Relaxed structures: Pm-3m YPd3(100) on Fm-3m TaN(100)

5 cells of YPd3(100) on 8 of TaN(100), with [02-1] along [001]; the film is strained by −3.9% and −3.9% in the plane and +3.9% along its normal. The learned potential PET-MAD placed the film on the substrate, for up to three pairs of terminations. DFT then relaxed up to 6 Å on each side of the interface, with the rest of the substrate held and the rest of the film rigid, and the same atoms of each slab alone.

The interface (48 N, 45 Pd, 48 Ta and 15 Y atoms), relaxed in r2SCAN+rVV10:
156
Lattice="6.2063 6.2063 0 -6.2063 6.2063 0 0 0 38.4" pbc="T T F"
N -0.277 3.003 6.988
N 2.826 3.003 6.988
N -3.381 6.106 6.988
N -0.277 6.106 6.988
N 2.826 6.106 6.988
N 5.929 6.106 6.988
N -0.277 9.209 6.988
N 2.826 9.209 6.988
Ta 1.272 1.448 7.349
Ta -1.831 4.551 7.349
Ta 1.272 4.551 7.349
Ta 4.376 4.551 7.349
Ta -1.831 7.654 7.349
Ta 1.272 7.654 7.349
Ta 4.376 7.654 7.349
Ta 1.272 10.757 7.349
Ta -0.238 3.025 9.274
Ta 2.865 3.025 9.274
Ta -3.341 6.128 9.274
Ta -0.238 6.128 9.274
Ta 2.865 6.128 9.274
Ta 5.969 6.128 9.274
Ta -0.238 9.231 9.274
Ta 2.865 9.231 9.274
N 1.314 1.476 9.525
N -1.789 4.58 9.525
N 1.314 4.58 9.525
N 4.418 4.579 9.525
N -1.789 7.683 9.525
N 1.314 7.683 9.525
N 4.418 7.683 9.525
N 1.314 10.786 9.525
N -0.301 3.011 11.529
N 2.802 3.011 11.529
N -3.404 6.114 11.529
N -0.301 6.114 11.529
N 2.802 6.114 11.529
N 5.905 6.114 11.529
N -0.301 9.217 11.529
N 2.802 9.217 11.529
Ta 1.259 1.462 11.74
Ta -1.844 4.565 11.74
Ta 1.259 4.565 11.74
Ta 4.362 4.565 11.74
Ta -1.844 7.668 11.74
Ta 1.259 7.668 11.74
Ta 4.362 7.668 11.74
Ta 1.259 10.771 11.74
Ta -0.281 2.82 13.757
Ta 2.831 3.191 13.822
N -1.833 4.348 13.823
N 1.07 4.584 13.822
Ta 2.872 5.953 13.75
Ta -3.19 6.115 13.756
Ta -0.487 6.125 13.81
Ta 5.922 6.321 13.802
N 1.291 7.433 13.848
N -4.716 7.671 13.826
Ta -0.115 9.177 13.753
Ta 2.644 9.216 13.821
N -1.594 10.75 13.82
N 1.256 10.974 13.83
N 4.182 7.68 13.949
N -1.845 7.858 13.951
Ta 1.174 1.529 15.938
Ta 1.363 4.515 15.943
Ta 4.232 4.58 15.927
Ta -1.905 4.664 15.942
Ta 1.257 7.805 15.946
N -0.335 3.135 15.982
N 5.944 6.026 15.983
N -0.195 6.088 15.98
N -3.507 6.163 16.005
N 2.753 6.199 16.003
N -0.37 9.283 15.985
Ta 1.298 10.667 15.957
N 2.833 2.95 16.085
N 2.881 9.208 16.075
Ta -1.817 7.622 16.159
Ta 4.425 7.652 16.151
N 4.285 4.536 18.049
N 1.257 4.602 18.013
N 1.256 10.798 18.033
N 1.274 1.563 18.108
N -1.919 4.531 18.058
N 1.273 7.768 18.15
Ta -0.41 2.91 18.19
Ta -0.42 6.243 18.19
Ta 2.918 6.239 18.201
Ta -3.257 6.256 18.233
Ta 5.777 6.257 18.199
Ta -0.412 9.146 18.192
N 4.193 7.845 18.379
N -1.998 7.86 18.385
Ta 2.665 3.191 18.794
Ta 2.661 9.369 18.782
Pd 0.623 3.772 20.569
Pd -4.451 7.425 20.56
Pd 1.814 7.379 20.571
Pd 0.585 9.877 20.608
Pd -1.835 2.463 20.705
Pd 3.151 4.947 20.661
Pd -3.153 4.971 20.684
Pd -1.883 8.592 20.684
Pd -0.701 6.135 20.759
Pd 5.559 6.143 20.767
Pd 1.206 5.544 22.748
Pd 2.447 9.274 22.74
Pd -0.027 1.816 22.778
Y 2.429 3.051 22.797
Pd -2.527 6.793 22.8
Y -0.016 8.046 22.832
Pd -1.286 10.498 22.778
Y -1.277 4.279 22.863
Y -4.984 5.548 22.85
Y 3.657 6.807 22.854
Pd -1.9 2.438 24.914
Pd 0.588 3.685 24.91
Pd -3.14 4.922 24.911
Pd 3.063 4.919 24.902
Pd -0.657 6.165 24.908
Pd 5.545 6.162 24.905
Pd -4.384 7.41 24.918
Pd 1.819 7.404 24.913
Pd -1.902 8.649 24.91
Pd 0.583 9.891 24.908
Pd -0.038 1.822 27.025
Y 2.445 3.061 27.022
Y -1.279 4.302 27.022
Y -5.002 5.544 27.022
Pd 1.203 5.546 27.025
Pd -2.521 6.787 27.025
Y 3.687 6.785 27.022
Y -0.037 8.026 27.022
Pd 2.444 9.269 27.025
Pd -1.28 10.511 27.025
Pd -1.901 2.441 29.16
Pd 0.581 3.683 29.159
Pd -3.143 4.924 29.159
Pd 3.063 4.923 29.16
Pd -0.66 6.165 29.16
Pd 5.546 6.166 29.159
Pd -4.384 7.406 29.16
Pd 1.822 7.407 29.159
Pd -1.902 8.648 29.159
Pd 0.581 9.888 29.16
Pd -0.041 1.822 31.094
Pd 1.201 5.545 31.094
Pd -2.523 6.787 31.094
Pd 2.442 9.269 31.094
Pd -1.282 10.51 31.094
Y 2.441 3.066 31.394
Y -1.283 4.307 31.394
Y -5.007 5.548 31.394
Y 3.682 6.79 31.394
Y -0.042 8.031 31.394

The strained slab of Pm-3m YPd3(100) alone (45 Pd and 15 Y atoms), relaxed in r2SCAN+rVV10:
60
Lattice="6.2063 6.2063 0 -6.2063 6.2063 0 0 0 24" pbc="T T F"
Pd -1.451 2.407 6.641
Pd 1.032 3.649 6.641
Pd -2.692 4.89 6.641
Pd 3.514 4.89 6.641
Pd -0.209 6.131 6.641
Pd 5.997 6.131 6.641
Pd -3.933 7.372 6.641
Pd 2.273 7.372 6.641
Pd -1.45 8.614 6.641
Pd 1.032 9.855 6.641
Pd 0.412 1.787 8.723
Y 2.894 3.028 8.728
Y -0.83 4.269 8.728
Y -4.553 5.51 8.728
Pd 1.653 5.51 8.723
Pd -2.071 6.752 8.723
Y 4.135 6.751 8.728
Y 0.411 7.993 8.728
Pd 2.894 9.234 8.723
Pd -0.83 10.475 8.723
Pd -1.45 2.407 10.848
Pd 1.033 3.648 10.848
Pd -2.691 4.889 10.848
Pd 3.515 4.889 10.848
Pd -0.209 6.13 10.848
Pd 5.998 6.13 10.848
Pd -3.933 7.372 10.848
Pd 2.274 7.372 10.848
Pd -1.45 8.613 10.848
Pd 1.032 9.854 10.848
Pd 0.412 1.786 12.955
Y 2.895 3.026 12.952
Y -0.828 4.267 12.952
Y -4.552 5.508 12.952
Pd 1.653 5.51 12.955
Y 4.137 6.749 12.952
Pd -2.071 6.751 12.955
Y 0.413 7.991 12.952
Pd 2.894 9.234 12.955
Pd -0.83 10.475 12.955
Pd -1.451 2.405 15.09
Pd 1.031 3.648 15.089
Pd -2.693 4.889 15.089
Pd 3.514 4.888 15.09
Pd -0.21 6.129 15.09
Pd 5.996 6.13 15.089
Pd -3.934 7.37 15.09
Pd 2.272 7.371 15.089
Pd -1.452 8.613 15.089
Pd 1.031 9.853 15.09
Pd 0.409 1.786 17.024
Pd 1.651 5.51 17.024
Pd -2.073 6.751 17.024
Pd 2.892 9.234 17.024
Pd -0.832 10.475 17.024
Y 2.891 3.03 17.324
Y -0.833 4.272 17.324
Y -4.556 5.513 17.324
Y 4.132 6.754 17.324
Y 0.409 7.995 17.324

The interface (48 N, 45 Pd, 48 Ta and 15 Y atoms), relaxed in r2SCAN+rVV10:
156
Lattice="6.2063 6.2063 0 -6.2063 6.2063 0 0 0 38.4" pbc="T T F"
N -0.277 3.003 6.973
N 2.826 3.003 6.973
N -3.381 6.106 6.973
N -0.277 6.106 6.973
N 2.826 6.106 6.973
N 5.929 6.106 6.973
N -0.277 9.209 6.973
N 2.826 9.209 6.973
Ta 1.272 1.448 7.334
Ta -1.831 4.551 7.334
Ta 1.272 4.551 7.334
Ta 4.376 4.551 7.334
Ta -1.831 7.654 7.334
Ta 1.272 7.654 7.334
Ta 4.376 7.654 7.334
Ta 1.272 10.757 7.334
Ta -0.238 3.025 9.259
Ta 2.865 3.025 9.259
Ta -3.341 6.128 9.259
Ta -0.238 6.128 9.259
Ta 2.865 6.128 9.259
Ta 5.969 6.128 9.259
Ta -0.238 9.231 9.259
Ta 2.865 9.231 9.259
N 1.314 1.476 9.511
N -1.789 4.58 9.511
N 1.314 4.58 9.511
N 4.418 4.579 9.511
N -1.789 7.683 9.511
N 1.314 7.683 9.511
N 4.418 7.683 9.511
N 1.314 10.786 9.511
N -0.301 3.011 11.514
N 2.802 3.011 11.514
N -3.404 6.114 11.514
N -0.301 6.114 11.514
N 2.802 6.114 11.514
N 5.905 6.114 11.514
N -0.301 9.217 11.514
N 2.802 9.217 11.514
Ta 1.259 1.462 11.725
Ta -1.844 4.565 11.725
Ta 1.259 4.565 11.725
Ta 4.362 4.565 11.725
Ta -1.844 7.668 11.725
Ta 1.259 7.668 11.725
Ta 4.362 7.668 11.725
Ta 1.259 10.771 11.725
Ta -0.09 2.947 13.713
Ta 3.064 3.063 13.71
Ta 3.109 6.015 13.694
Ta -3.143 6.05 13.691
Ta 6.12 6.127 13.719
Ta -0.125 6.171 13.7
Ta -0.061 9.167 13.723
Ta 3.045 9.26 13.706
N 1.413 4.572 13.889
N 1.537 7.624 13.863
N -4.69 7.655 13.901
N -1.586 4.542 14.011
N 4.535 7.65 13.972
N -1.675 7.685 14.009
N 1.447 10.772 13.982
N -1.566 10.729 14.059
N 6.01 6.144 15.945
N 2.916 9.241 15.947
N -0.075 2.961 15.974
N -3.148 6.142 15.955
N -0.165 6.11 15.952
N 3.045 6.067 15.969
Ta 1.42 7.593 16.019
N -0.063 9.203 15.972
N 2.939 3.027 16.057
Ta 1.446 4.673 16.05
Ta -4.775 7.515 16.073
Ta -1.703 4.555 16.198
Ta 4.469 7.657 16.212
Ta 1.394 10.846 16.239
Ta -1.658 7.713 16.275
Ta -1.623 10.742 16.323
N 1.43 1.493 18.093
Ta -0.16 3.224 18.141
N 1.416 7.608 18.081
N 1.408 4.709 18.192
Ta -3.374 5.853 18.219
Ta -0.354 6.199 18.194
Ta 3.092 6.181 18.241
Ta 3.181 9.054 18.162
Ta 3.029 3.034 18.311
Ta -0.216 9.095 18.326
Ta -0.029 12.166 18.298
N -1.368 1.451 18.423
N 1.46 10.446 18.441
N -1.955 7.583 18.511
N -1.734 4.548 18.635
N -1.641 10.765 18.617
Pd -1.544 4.556 20.802
Y -0.442 1.949 20.971
Pd 2.1 3.235 20.997
Y 1.019 5.709 20.986
Pd -5.244 5.918 20.983
Y -2.687 7.163 20.98
Pd 3.261 7.154 20.96
Pd -0.25 8.266 21.025
Y 2.003 9.687 20.971
Y -1.613 10.798 20.981
Pd -2.226 2.751 23.017
Pd 0.252 3.928 23.025
Pd -3.41 5.227 23.034
Pd -0.93 6.405 23.042
Pd 2.759 5.192 23.083
Pd 5.223 6.444 23.074
Pd -4.683 7.68 23.082
Pd 1.526 7.688 23.085
Pd -2.189 8.925 23.087
Pd 0.275 10.191 23.082
Y -0.347 2.1 25.197
Pd 2.134 3.34 25.167
Pd -1.582 4.578 25.175
Pd -5.301 5.824 25.169
Y 0.899 5.818 25.204
Y -2.818 7.062 25.202
Pd 3.384 7.072 25.168
Pd -0.339 8.3 25.167
Y 2.144 9.552 25.197
Y -1.583 10.788 25.226
Pd -2.203 2.72 27.295
Pd 0.28 3.961 27.295
Pd -3.444 5.202 27.295
Pd 2.762 5.203 27.295
Pd -0.962 6.444 27.295
Pd 5.245 6.444 27.295
Pd -4.685 7.685 27.295
Pd 1.521 7.685 27.295
Pd -2.203 8.926 27.295
Pd 0.28 10.168 27.295
Y -0.342 2.1 29.433
Pd 2.142 3.344 29.407
Pd -1.582 4.585 29.407
Pd -5.306 5.826 29.407
Y 0.9 5.824 29.433
Y -2.824 7.065 29.433
Pd 3.383 7.067 29.407
Pd -0.341 8.309 29.407
Y 2.141 9.548 29.433
Y -1.583 10.789 29.433
Pd -2.204 2.723 31.478
Pd 0.278 3.964 31.478
Pd -3.445 5.205 31.478
Pd 2.761 5.206 31.478
Pd -0.963 6.447 31.478
Pd 5.243 6.446 31.478
Pd -4.687 7.688 31.478
Pd 1.52 7.687 31.478
Pd -2.204 8.929 31.478
Pd 0.278 10.171 31.478

The strained slab of Pm-3m YPd3(100) alone (45 Pd and 15 Y atoms), relaxed in r2SCAN+rVV10:
60
Lattice="6.2063 6.2063 0 -6.2063 6.2063 0 0 0 24" pbc="T T F"
Y -0.485 2.182 6.748
Y 4.48 4.664 6.748
Y 0.756 5.905 6.748
Y -2.968 7.147 6.748
Y 1.997 9.629 6.748
Pd 1.998 3.423 6.948
Pd -1.727 4.664 6.948
Pd -5.45 5.906 6.948
Pd 3.239 7.147 6.948
Pd -0.485 8.388 6.948
Pd 1.377 1.561 8.907
Pd -2.347 2.802 8.907
Pd 0.136 4.043 8.907
Pd -3.588 5.285 8.907
Pd 2.618 5.285 8.907
Pd -1.106 6.526 8.907
Pd 5.101 6.526 8.907
Pd 1.377 7.767 8.907
Pd -2.347 9.009 8.907
Pd 0.136 10.25 8.907
Y -0.485 2.182 11.048
Pd 1.998 3.423 11.018
Pd -1.726 4.664 11.018
Y 4.48 4.664 11.048
Pd -5.45 5.905 11.018
Y 0.756 5.905 11.048
Y -2.967 7.147 11.048
Pd 3.239 7.147 11.018
Pd -0.485 8.388 11.018
Y 1.998 9.629 11.048
Pd 1.377 1.561 13.143
Pd -2.347 2.802 13.143
Pd 0.136 4.043 13.142
Pd -3.588 5.285 13.142
Pd 2.618 5.285 13.143
Pd -1.105 6.526 13.143
Pd 5.101 6.526 13.142
Pd 1.377 7.767 13.142
Pd -2.347 9.008 13.142
Pd 0.136 10.25 13.143
Y -0.485 2.182 15.28
Pd 1.998 3.425 15.254
Pd -1.726 4.667 15.254
Y 4.48 4.665 15.28
Pd -5.45 5.908 15.254
Y 0.756 5.906 15.28
Y -2.968 7.147 15.28
Pd 3.239 7.149 15.254
Pd -0.485 8.39 15.254
Y 1.997 9.63 15.28
Pd 1.375 1.564 17.326
Pd -2.348 2.805 17.326
Pd 0.134 4.046 17.326
Pd -3.589 5.287 17.326
Pd 2.617 5.288 17.326
Pd -1.107 6.529 17.326
Pd 5.1 6.528 17.326
Pd 1.376 7.769 17.326
Pd -2.348 9.011 17.326
Pd 0.134 10.253 17.326
